Relaxed structures: amorphous Si40C33N27 at 2.444 g/cm³

A learned potential made each cell by melting and quenching, and DFT then relaxed it at 0 K.

A cell of the glass, at a fixed density (C32N26Si39), relaxed in r2SCAN+rVV10:
97
Lattice="10.7801 0 0 0 10.7801 0 0 0 10.7801" pbc="T T T"
N 10.108 2.752 0.069
Si 4.717 7.81 0.084
Si 0.729 3.721 0.308
C 7.504 3.81 0.28
N 2.842 7.624 0.284
C 0.518 5.601 0.534
Si 5.439 1.297 0.884
N 8.983 0.378 1.007
Si 3.131 3.463 1.198
Si 2.208 6.335 1.231
C 8.413 8.389 1.196
C 3.755 5.164 1.393
N 6.353 0.121 1.531
Si 9.31 2.04 1.503
C 7.733 3.126 1.551
N 4.483 2.46 1.743
N 1.521 3.309 1.828
Si 7.856 10.119 1.896
C 9.292 7.646 1.971
Si 10.504 6.177 2.082
N 1.309 6.913 2.63
C 4.623 5.147 2.657
C 7.099 3.091 2.769
Si 5.313 3.439 3.063
C 9.761 1.916 3.333
Si 0.884 3.765 3.338
N 10.282 4.897 3.272
Si 4.889 6.751 3.385
N 8.403 9.747 3.551
Si 9.473 8.369 3.675
C 0.235 2.135 3.925
Si 1.546 7.856 3.993
Si 8.143 2.404 4.134
N 0.319 9.053 4.079
N 2.13 4.424 4.332
N 4.893 2.832 4.701
C 1.083 1.358 4.782
Si 9.476 5.137 4.839
C 8.863 6.94 4.752
N 5.906 6.539 4.879
N 7.237 1.129 4.957
Si 8.106 10.414 5.093
C 2.359 1.748 5.216
Si 3.276 3.42 5.212
Si 7.277 7.529 5.162
Si 0.521 10.361 5.214
N 8.416 3.646 5.347
N 1.836 7.206 5.553
Si 5.736 1.618 5.715
Si 1.72 5.447 5.7
N 7.027 9.148 5.771
N 9.696 10.681 5.896
N 0.014 4.939 5.988
N 2.007 9.888 6.136
N 4.792 0.188 6.176
Si 3.083 0.488 6.325
Si 5.004 6.243 6.33
C 3.429 4.968 6.489
Si 2.593 8.35 6.685
C 4.47 8.041 6.816
Si 5.655 9.518 6.807
Si 8.043 2.813 6.924
N 6.359 2.249 7.237
Si 9.634 0.938 7.341
Si 10.441 4.215 7.546
C 0.204 2.32 7.595
C 1.411 1.904 7.799
C 2.661 1.438 7.911
C 5.9 5.674 7.862
C 3.574 4.909 7.971
C 8.671 3.993 8.194
N 2.538 8.184 8.425
C 6.455 10.159 8.457
C 4.771 5.239 8.649
Si 4.211 7.707 8.621
Si 6.343 1.274 8.707
C 0.575 5.196 8.697
Si 7.468 5.371 8.798
C 9.846 10.509 8.849
Si 2.183 4.635 9.021
C 10.361 9.334 9.148
N 7.83 1.6 9.533
C 8.603 6.618 9.455
C 7.243 9.621 9.455
Si 3.333 1.877 9.559
C 0.099 8.243 9.685
Si 8.689 3.096 9.834
Si 10.425 6.38 9.753
N 5.021 1.547 9.925
Si 1.856 8.449 9.952
Si 8.54 0.153 10.11
C 2.455 3.326 10.246
Si 7.845 8.002 10.244
C 2.54 0.416 10.46
C 6.677 4.722 10.469
N 2.098 10.124 10.504
Si 4.994 5.483 10.619

A cell of the glass, at a fixed density (C34N28Si41), relaxed in r2SCAN+rVV10:
103
Lattice="10.987 0 0 0 10.987 0 0 0 10.987" pbc="T T T"
N 3.989 9.191 0.295
Si 3.916 6.181 0.396
C 8.883 10.659 0.414
Si 5.207 7.997 0.658
Si 10.472 5.962 0.915
C 9.337 7.362 0.922
Si 10.499 8.717 0.91
Si 2.367 8.851 0.921
C 2.343 6.942 1.206
Si 5.848 1.299 1.314
Si 3.783 3.422 1.397
N 4.594 4.931 1.426
C 1.357 6.081 1.603
C 9.782 4.392 1.819
N 4.298 1.872 1.918
N 7.029 2.433 1.973
N 5.952 10.636 2.03
Si 7.938 4.04 2.247
N 2.602 9.962 2.26
Si 9.205 10.613 2.269
C 10.767 3.659 2.421
N 7.191 5.641 2.405
Si 8.206 7.184 2.359
C 5.122 7.598 2.446
Si 1.361 4.569 2.697
Si 5.473 5.807 2.736
Si 7.183 9.481 2.75
C 10.691 9.539 2.68
Si 4.344 10.243 2.67
N 2.676 3.468 2.753
N 9.329 1.123 3.071
Si 2.98 1.758 3.103
N 1.281 1.181 3.151
Si 1.258 10.419 3.223
Si 7.756 1.833 3.408
Si 10.767 2.063 3.425
C 4.609 8.531 3.37
N 9.28 7.195 3.759
N 8.18 3.415 3.922
C 4.089 0.473 4.164
N 0.951 5.288 4.268
Si 10.153 8.643 4.284
C 4.836 5.413 4.518
Si 10.412 6.201 4.632
C 6.681 1.045 4.744
C 4.095 8.411 4.662
N 1.609 10.014 4.902
C 5.256 1 4.96
N 10.597 2.514 5.123
Si 6.958 9.98 5.128
Si 3.324 10.014 5.197
Si 9.152 3.54 5.286
C 4.901 4.406 5.347
N 0.097 7.618 5.329
C 9.826 10.08 5.538
Si 1.78 5.106 5.729
N 9.6 5.138 5.695
Si 4.114 6.902 5.702
C 8.645 10.637 5.857
Si 0.59 10.366 6.257
Si 7.769 1.19 6.407
N 1.932 3.548 6.374
C 4.81 3.552 6.364
Si 0.605 2.403 6.525
N 8.309 2.816 6.636
C 2.388 6.505 6.714
Si 5.186 1.8 6.771
N 3.824 10.4 6.789
N 1.311 0.855 6.901
Si 0.796 7.59 6.873
Si 5.566 10.075 7.204
Si 9.07 5.755 7.265
C 7.561 6.66 7.278
C 4.97 6.856 7.296
C 6.323 6.755 7.361
Si 3.309 3.509 7.467
N 0.875 9.21 7.537
C 6.477 0.802 7.611
Si 2.783 0.406 7.736
C 10.592 6.623 7.914
N 3.785 1.847 8.061
C 10.66 2.826 8.107
Si 8.941 3.553 8.056
Si 3.493 6.778 8.333
C 5.676 9.591 8.94
N 2.961 8.262 8.956
C 0.327 3.439 9.054
C 10.821 6.198 9.12
Si 1.56 9.28 9.18
N 2.689 10.723 9.292
Si 6.571 0.128 9.413
Si 2.686 4.233 9.618
Si 4.033 9.474 9.581
C 8.073 3.537 9.699
N 3.457 5.729 9.771
Si 4.146 1.78 9.887
C 0.88 4.238 9.942
C 0.075 5.502 10.194
C 8.171 10.868 10.401
C 5.647 1.226 10.504
N 3.363 3.063 10.685
N 7.754 3.94 10.743
C 0.877 9.088 10.841

A cell of the glass, at a fixed density (C32N26Si39), relaxed in r2SCAN+rVV10:
97
Lattice="10.7801 0 0 0 10.7801 0 0 0 10.7801" pbc="T T T"
Si 7.731 8.038 0.017
Si 4.003 1.566 0.243
C 5.027 3.185 0.487
Si 2.84 7.058 0.467
Si 6.997 5.072 0.829
N 1.265 7.9 0.773
N 0.256 3.724 0.92
C 2.755 5.395 1.019
C 8.837 1.565 1.091
N 4.099 7.961 1.38
Si 9.473 9.915 1.483
Si 9.537 3.252 1.632
Si 4.171 4.507 1.649
C 4.118 0.57 1.819
N 8.181 4.297 1.828
N 5.62 5.608 1.834
N 7.172 8.08 1.789
Si 1.6 4.393 1.898
C 8.981 0.655 2.224
Si 5.595 7.327 2.159
Si 0.742 7.852 2.444
N 9.935 8.617 2.474
N 3.025 3.637 2.871
Si 3.694 8.75 2.866
C 4.089 10.636 2.868
Si 8.401 8.042 3.099
C 0.509 5.052 3.274
N 2.055 8.571 3.444
C 9.811 3.08 3.497
Si 7.966 4.085 3.495
C 0.359 6.381 3.542
N 5.105 8.103 3.702
Si 8.815 1.532 3.937
N 7.298 2.605 4.131
C 10.668 4.022 4.08
C 8.793 6.615 4.288
C 7.82 5.613 4.394
N 7.765 8.99 4.418
Si 3.198 3.317 4.594
Si 4.08 0.324 4.756
N 4.396 2.012 4.89
Si 6.107 8.686 5.05
Si 1.611 9.148 5.063
N 2.357 10.774 5.057
N 9.176 0.548 5.332
Si 5.959 2.727 5.269
Si 10.466 6.946 5.275
N 10.632 8.757 5.367
C 5.292 4.575 5.523
C 3.95 4.836 5.476
N 1.83 2.814 5.574
Si 8.961 9.6 5.603
N 5.343 10.204 5.677
Si 6.685 5.721 5.845
Si 0.489 3.935 5.878
Si 1.659 1.166 6.182
N 6.244 7.378 6.253
C 0.818 5.753 6.437
N 2.431 8.271 6.382
Si 2.689 6.424 6.472
Si 10.148 1.247 6.62
N 9.979 2.993 6.599
C 6.527 1.938 6.897
C 7.868 5.2 7.112
C 8.096 9.313 7.175
Si 5.896 0.234 7.26
Si 8.728 3.658 7.583
Si 7.353 7.768 7.597
C 2.286 0.429 7.775
C 7.326 2.474 7.863
C 8.255 6.227 7.92
Si 2.379 9.243 7.885
N 9.966 0.507 8.224
C 7.253 10.004 8.292
Si 1.036 5.705 8.423
C 2.781 6.466 8.384
Si 3.966 0.432 8.656
N 3.897 9.442 8.728
N 1.207 4.109 8.847
Si 0.785 0.212 8.86
N 1.052 9.258 9.053
Si 4.916 8.225 9.216
C 6.7 8.692 9.202
C 9.205 3.857 9.402
N 10.673 6.624 9.417
C 3.485 6.984 9.426
Si 8.685 10.686 9.376
Si 9.112 5.772 9.477
Si 7.666 2.715 9.724
Si 0.21 3.417 9.959
Si 0.19 8.184 10.136
C 1.074 1.546 10.185
C 9.339 9.233 10.537
C 8.377 1.271 10.586
C 7.883 6.29 10.649
C 2.196 1.629 10.779
C 6.246 3.531 10.753

A cell of the glass, at a fixed density (C34N28Si41), relaxed in r2SCAN+rVV10:
103
Lattice="10.987 0 0 0 10.987 0 0 0 10.987" pbc="T T T"
Si 3.5 7.484 0.228
N 6.507 9.045 0.194
C 10.487 2.824 0.327
C 10.094 8.322 0.302
C 9.53 1.561 0.438
Si 5.095 2.872 0.563
Si 10.118 4.604 0.557
Si 1.198 6.966 0.657
Si 0.749 10.37 0.834
N 2.455 10.701 0.767
C 0.273 8.549 0.885
N 6.606 2.155 1.094
Si 3.963 0.454 1.306
Si 5.327 5.24 1.364
N 0.421 5.504 1.4
N 8.48 4.848 1.461
C 7.338 5.085 1.595
C 4.86 7.151 1.551
C 9.494 0.634 1.849
N 3.961 2.213 1.787
Si 5.956 8.709 1.787
C 10.615 10.862 2.171
Si 6.61 1.051 2.436
C 5.218 10.51 2.406
C 8.288 0.474 2.646
N 4.484 4.832 2.855
Si 1.072 5.329 3.031
C 7.36 8.126 3.029
Si 3.609 3.293 3.154
Si 4.14 6.613 3.196
C 2.258 6.83 3.223
C 8.643 7.832 3.172
N 1.983 3.94 3.479
C 9.91 7.739 3.529
Si 10.715 9.52 3.469
C 1.917 8.023 3.631
C 1.51 9.222 4.023
N 6.011 1.454 4.088
Si 8.202 10.494 4.153
Si 5.216 10.813 4.272
Si 10.644 6.303 4.571
C 4.801 7.61 4.566
Si 6.504 8.241 4.707
N 3.563 2.579 4.811
N 9.738 10.115 4.816
N 6.674 10.012 4.867
Si 2.225 3.594 5.179
N 9.337 5.544 5.413
N 3.807 10.891 5.395
Si 2.278 9.988 5.521
Si 6.649 2.028 5.569
C 8.348 2.536 5.935
C 0.726 3.111 6.033
Si 3.964 7.236 6.126
Si 3.991 1.535 6.198
C 7.339 7.583 6.234
Si 9.118 4.134 6.423
Si 10.345 10.263 6.416
N 1.028 10.882 6.414
C 8.769 1.481 6.637
C 10.779 3.493 6.737
Si 3.106 5.127 6.713
Si 8.736 6.558 6.713
Si 0.845 7.019 6.699
C 2.382 8.352 6.669
C 5.654 1.842 6.975
C 6.296 7.401 6.995
C 9.142 0.401 7.232
N 2.854 1.78 7.533
N 8.274 5.103 7.589
N 1.711 5.778 7.568
C 5.147 7.232 7.581
C 10.164 7.513 7.623
N 9.958 9.016 7.602
C 2.461 9.048 7.833
Si 1.631 0.603 7.924
N 4.177 4.431 7.99
Si 8.897 10.104 8.594
C 2.409 9.974 8.729
Si 6.218 2.072 8.769
Si 3.421 2.98 8.755
Si 4.991 5.955 8.901
N 7.348 9.35 8.944
N 0.545 1.242 9.123
Si 7.916 4.935 9.267
Si 2.061 5.553 9.269
Si 10.235 6.751 9.421
N 1.974 3.73 9.501
N 7.228 0.865 9.624
N 7.342 3.322 9.582
N 6.75 6.266 9.65
C 4.648 1.997 9.885
Si 0.696 2.718 9.993
N 9.474 5.27 10.017
C 3.628 6.155 10.007
N 0.845 6.545 9.98
Si 7.348 7.963 10.059
Si 6.373 10.405 10.052
Si 10.368 0.264 10.153
C 4.664 0.332 10.424
Si 3.302 9.941 10.38
C 9.162 7.888 10.493
Si 7.802 2.032 10.777

A cell of the glass, at a fixed density (C32N26Si39), relaxed in r2SCAN+rVV10:
97
Lattice="10.7801 0 0 0 10.7801 0 0 0 10.7801" pbc="T T T"
N 5.247 8.158 0.032
C 6.431 4.572 0.152
Si 1.746 5.339 0.288
Si 3.622 7.613 0.274
Si 5.529 1.348 0.432
C 3.747 1.057 0.851
C 9.358 10.632 0.953
Si 0.698 2.749 1.3
N 0.643 6.333 1.255
Si 6.246 8.771 1.333
Si 0.33 10.487 1.397
Si 8.412 2.995 1.511
N 9.976 3.823 1.496
C 7.7 7.57 1.519
Si 1.473 7.834 1.493
C 6.439 10.687 1.455
C 2.093 3.983 1.572
C 8.555 6.68 1.649
Si 6.202 3.757 1.716
Si 10.047 5.538 2.019
N 3.153 7.509 1.981
Si 8.108 0.131 2.299
C 3.779 0.993 2.257
N 0.695 1.279 2.25
N 0.81 9.109 2.407
C 3.032 3.904 2.561
Si 5.162 10.771 2.827
N 8.276 1.794 2.86
N 5.375 8.849 2.978
Si 4.62 4.697 3.373
Si 3.93 7.812 3.462
Si 3.414 2.343 3.552
C 10.297 5.561 3.895
N 8.07 9.908 3.858
Si 0.608 1.402 4.008
Si 1.083 9.162 4.085
N 4.644 6.31 4.187
N 10.375 2.719 4.406
C 10.625 6.708 4.427
N 5.584 0.151 4.475
Si 8.686 2.311 4.47
C 4.816 3.215 4.493
N 2.802 8.751 4.518
Si 6.464 9.413 4.466
N 0.084 10.58 4.551
C 2.277 1.55 4.718
C 0.205 7.819 4.968
Si 9.209 10.386 5.142
N 8.256 3.844 5.19
Si 10.041 4.236 5.168
C 2.792 0.787 5.719
N 8.676 1.145 5.775
C 5.402 3.007 5.762
Si 4.638 0.412 5.898
Si 5.154 6.623 5.893
C 5.774 8.43 5.936
Si 3.007 8.576 6.311
Si 6.97 3.932 6.372
N 9.213 9.377 6.499
C 4.711 9.444 6.638
C 5.016 2.012 6.716
Si 10.596 8.382 6.65
N 6.291 5.536 6.778
C 3.406 6.831 6.752
C 0.019 4.314 6.95
Si 2.109 0.156 7.312
Si 9.106 1.872 7.364
C 1.442 9.215 7.366
C 5.819 8.884 7.476
C 10.745 3.104 7.623
C 2.621 6.091 7.583
N 7.742 2.98 7.733
Si 0.77 5.77 8.08
C 10.356 7.217 8.067
Si 8.704 9.61 8.137
Si 4.26 2.127 8.438
C 6.939 9.284 8.373
Si 5.823 5.809 8.469
N 9.149 0.551 8.6
C 3.006 0.81 8.662
N 3.144 3.467 8.85
Si 3.592 5.167 8.889
C 10.029 8.334 8.889
Si 1.319 3.206 9.093
Si 6.009 7.996 9.176
Si 7.11 2.871 9.338
Si 0.958 8.948 9.272
N 5.663 1.925 9.552
N 0.953 4.843 9.586
C 6.654 4.693 9.687
Si 9.056 0.826 10.303
Si 2.349 0.858 10.37
N 1.049 2.132 10.447
N 3.233 6.029 10.424
N 8.223 2.291 10.604
C 2.05 8.579 10.663
C 1.44 10.085 10.7

A cell of the glass, at a fixed density (C34N28Si41), relaxed in r2SCAN+rVV10:
103
Lattice="10.987 0 0 0 10.987 0 0 0 10.987" pbc="T T T"
C 6.59 8.224 -0.001
N 9.534 4.292 0.112
Si 10.098 2.58 0.202
Si 5.872 6.473 0.21
Si 2.823 7.627 0.49
N 0.952 10.428 0.708
C 2.852 4.416 0.836
N 3.581 0.411 0.871
Si 7.976 4.038 0.874
N 9.196 9.323 0.851
Si 5.343 0.013 1.041
N 6.922 0.806 1.075
C 4.374 6.845 1.245
C 7.039 5.511 1.344
N 2.011 4.067 1.575
N 10.807 2.226 1.784
C 1.863 7.906 2.026
Si 1.182 9.537 2.254
C 4.584 7.029 2.52
Si 9.013 9.441 2.61
Si 3.371 0.781 2.692
Si 1.187 2.941 2.664
C 8.029 3.107 2.686
C 7.083 5.487 2.714
N 5.179 0.527 2.8
Si 6.926 1.091 2.798
N 10.634 9.61 3.095
Si 9.768 2.42 3.243
N 2.66 2.328 3.389
C 7.608 4.309 3.474
C 1.867 7.349 3.468
C 2.053 10.667 3.504
C 8.118 8.155 3.697
Si 6.735 6.925 3.837
C 4.877 7.218 3.8
C 8.262 10.983 3.822
N 0.088 3.439 3.881
C 0.852 6.763 4.108
Si 0.173 10.726 4.279
C 9.5 0.883 4.402
C 10.878 6.198 4.85
C 7.763 4.557 4.869
Si 3.312 7.539 4.87
Si 9.237 7.192 5.084
Si 7.838 9.472 5.075
Si 2.804 2.638 5.183
C 7.692 5.955 5.183
Si 2.462 10.423 5.341
C 4.588 3.224 5.362
Si 0.324 4.318 5.355
N 2.095 4.271 5.704
N 3.628 9.114 5.723
N 5.623 3.452 5.845
N 0.786 9.982 5.754
C 2.855 1.073 6.134
C 9.177 8.703 6.207
Si 9.337 1.435 6.299
Si 7.331 3.449 6.388
N 6.63 9.114 6.384
C 10.561 2.941 6.524
Si 2.805 5.784 6.629
N 7.613 1.794 6.717
Si 4.941 9.266 6.908
Si 10.644 9.53 7.015
N 6.6 5.869 7.306
C 0.488 2.621 7.478
Si 7.877 8.436 7.532
C 10.002 0.219 7.654
Si 3.259 0.885 7.935
C 7.25 4.599 7.87
Si 4.934 6.275 8.018
C 7.66 6.609 7.955
Si 6.268 1.108 8.194
N 4.814 8.017 8.188
C 4.793 10.694 8.153
C 8.323 5.495 8.473
Si 0.41 1.12 8.589
C 3.819 2.54 8.659
C 5.226 2.554 8.663
Si 1.444 6.462 8.818
Si 1.085 3.563 8.939
N 8.286 9.193 9.039
N 1.941 0.338 9.078
C 2.916 3.575 9.126
N 0.344 5.117 9.119
Si 8.949 10.795 9.1
Si 10.908 8.235 9.202
N 7.579 0.841 9.325
Si 6.208 3.907 9.34
Si 4.509 9.193 9.486
C 5.239 5.438 9.76
Si 9.737 5.45 9.762
N 0.155 2.327 9.869
Si 3.502 4.971 10.127
N 9.65 7.161 10.087
N 2.571 6.423 10.158
N 2.999 9.061 10.369
Si 8.42 8.327 10.624
N 7.043 3.219 10.672
Si 2.366 10.654 10.722
Si 7.771 1.652 10.821
Si 10.501 9.996 10.841
C 5.707 9.312 10.937
